Relaxed structures from a DFT study of Ge on Si's site next to interstitial H in Si3N4 (P63/m)

They can include metastable forms, forms that only their symmetry keeps from distorting, and reference structures, such as a clean host or a free molecule. Many lattices were held, and may come from another functional. Learned potentials proposed many of the starting structures, and made any amorphous part.

A supercell with the defect (1 Ge, 1 H, 96 N and 71 Si atoms, net moment 1 μB), relaxed in HSE06:
169
Lattice="0 -13.173 0 11.4082 -6.5865 0 -3.8027 6.5865 11.6245" pbc="T T T"
N 8.624 -15.339 0.73
Si 5.381 -14.708 0.74
Si 10.033 -14.327 0.734
N 1.361 -11.208 0.735
N 9.01 -11.2 0.713
Si -0.217 -10.492 0.735
Si 7.402 -10.535 0.689
N 0.004 -8.78 0.737
N 4.825 -8.775 0.721
N 7.595 -8.806 0.7
Si 1.594 -8.106 0.728
Si 9.188 -8.119 0.714
Si 6.225 -7.746 0.716
N 1.421 -6.381 0.724
N 9.004 -6.386 0.722
N 5.187 -4.592 0.738
Si 3.594 -3.916 0.736
N 1.025 -2.164 0.734
N 3.794 -2.206 0.727
Si 2.428 -1.149 0.735
N 5.119 -13 0.76
N 10.383 -17.585 2.183
Si 7.816 -15.849 2.182
N 6.23 -15.144 2.186
N 2.388 -13.379 2.189
N 10.002 -13.376 2.182
Si 5.177 -12.028 2.192
Si 2.209 -11.654 2.184
Si 9.821 -11.65 2.179
N 3.801 -10.979 2.185
N 6.595 -11.022 2.165
Si 4.016 -9.266 2.177
N 2.431 -8.56 2.177
N 10.029 -8.559 2.172
N 6.196 -6.795 2.172
Si 1.382 -5.432 2.177
Si 8.983 -5.439 2.178
Si 6.017 -5.067 2.182
N 0.004 -4.389 2.179
N 2.787 -4.417 2.186
N 7.608 -4.392 2.181
Si 0.211 -2.672 2.179
N 8.622 -15.346 3.634
Si 5.391 -14.699 3.642
Si 10.026 -14.327 3.633
N 5.208 -12.974 3.644
N 1.374 -11.204 3.635
N 8.98 -11.201 3.628
Si -0.213 -10.501 3.634
Si 7.389 -10.505 3.618
N -0.001 -8.784 3.635
N 4.823 -8.763 3.629
N 7.603 -8.788 3.622
Si 1.592 -8.11 3.628
Si 9.195 -8.114 3.627
Si 6.226 -7.743 3.625
N 1.407 -6.385 3.622
N 9.013 -6.387 3.631
N 5.18 -4.618 3.635
Si 3.59 -3.92 3.645
N 1.017 -2.177 3.635
N 3.799 -2.201 3.641
Si 2.421 -1.157 3.64
Si 5.181 -12.025 5.092
Si 2.214 -11.654 5.085
N 3.805 -10.979 5.086
N 6.582 -10.999 5.077
Si 4.016 -9.263 5.083
N 2.43 -8.556 5.082
N -1.415 -6.79 5.081
N 6.202 -6.792 5.077
Si 1.375 -5.439 5.074
Si 8.987 -5.434 5.082
Si -1.595 -5.065 5.08
Si 6.019 -5.066 5.084
N -0.002 -4.392 5.08
N 2.793 -4.435 5.099
N 7.61 -4.39 5.083
Si 0.211 -2.678 5.086
Si 7.816 -2.672 5.088
N -1.374 -1.973 5.082
N 6.225 -1.975 5.096
N 2.392 -0.209 5.093
N -1.018 2.169 5.085
N 8.631 -15.337 6.534
N 5.202 -12.973 6.547
N 1.384 -11.177 6.529
N 8.967 -11.207 6.53
Si -0.209 -10.502 6.533
Si 7.388 -10.492 6.526
N -0.009 -8.792 6.541
N 4.822 -8.753 6.535
N 7.609 -8.78 6.525
Si 1.578 -8.121 6.528
Si 9.199 -8.107 6.533
Si -1.375 -7.735 6.533
Si 6.231 -7.742 6.528
N 1.317 -6.413 6.506
N 9.026 -6.382 6.536
N 1.021 -2.188 6.542
Si 2.421 -1.159 6.549
N 5.207 -4.615 6.55
Si 3.6 -3.949 6.574
N 3.791 -2.22 6.566
Si 5.385 -1.533 6.554
Si 1.286 -5.451 7.941
Si 5.185 -12.005 7.99
N 3.804 -10.963 7.989
N 6.581 -10.976 7.981
Si 4.019 -9.249 7.99
N 2.431 -8.532 7.99
N -1.406 -6.784 7.991
N 6.222 -6.793 7.979
Si -1.624 -5.062 7.988
Si 6.097 -5.06 7.974
N 2.773 -4.58 7.951
N -0.04 -4.375 7.987
N 7.662 -4.375 7.977
Si 0.207 -2.664 7.995
Si 7.834 -2.657 7.989
N -1.378 -1.964 7.989
N 6.249 -1.961 7.996
N 2.346 -0.175 7.979
Si -2.387 1.152 7.988
Si 2.21 1.544 7.985
N -0.99 2.166 7.994
Si 7.379 -10.489 9.444
N -0.003 -8.776 9.446
N 7.61 -8.778 9.443
N 4.829 -8.749 9.445
Si 1.585 -8.114 9.445
Si -1.378 -7.73 9.446
Si 6.239 -7.733 9.443
N 1.356 -6.375 9.445
Ge 3.606 -5.354 9.445
N -2.454 -4.624 9.445
N 5.309 -4.622 9.444
H 3.655 -2.997 9.422
N 1.015 -2.166 9.444
N 3.815 -2.008 9.444
Si -2.209 -1.517 9.443
Si 5.423 -1.481 9.446
Si 2.386 -1.1 9.445
N -2.38 0.208 9.443
N 5.252 0.245 9.446
N 1.394 2.005 9.446
Si -0.198 2.68 9.446
N -2.773 4.423 9.446
Si 5.185 -12.005 10.903
N 3.804 -10.963 10.902
N 6.581 -10.976 10.906
Si 4.018 -9.248 10.899
N 2.431 -8.533 10.901
N -1.406 -6.785 10.902
N 6.221 -6.793 10.907
Si 1.286 -5.451 10.949
Si -1.624 -5.063 10.901
Si 6.097 -5.059 10.914
N 2.772 -4.581 10.939
N -0.04 -4.376 10.902
N 7.662 -4.375 10.91
Si 0.208 -2.665 10.893
Si 7.834 -2.656 10.902
N -1.378 -1.964 10.896
N 6.25 -1.96 10.896
N 2.348 -0.175 10.911
Si -2.386 1.153 10.897
Si 2.21 1.544 10.907
N -0.989 2.166 10.898
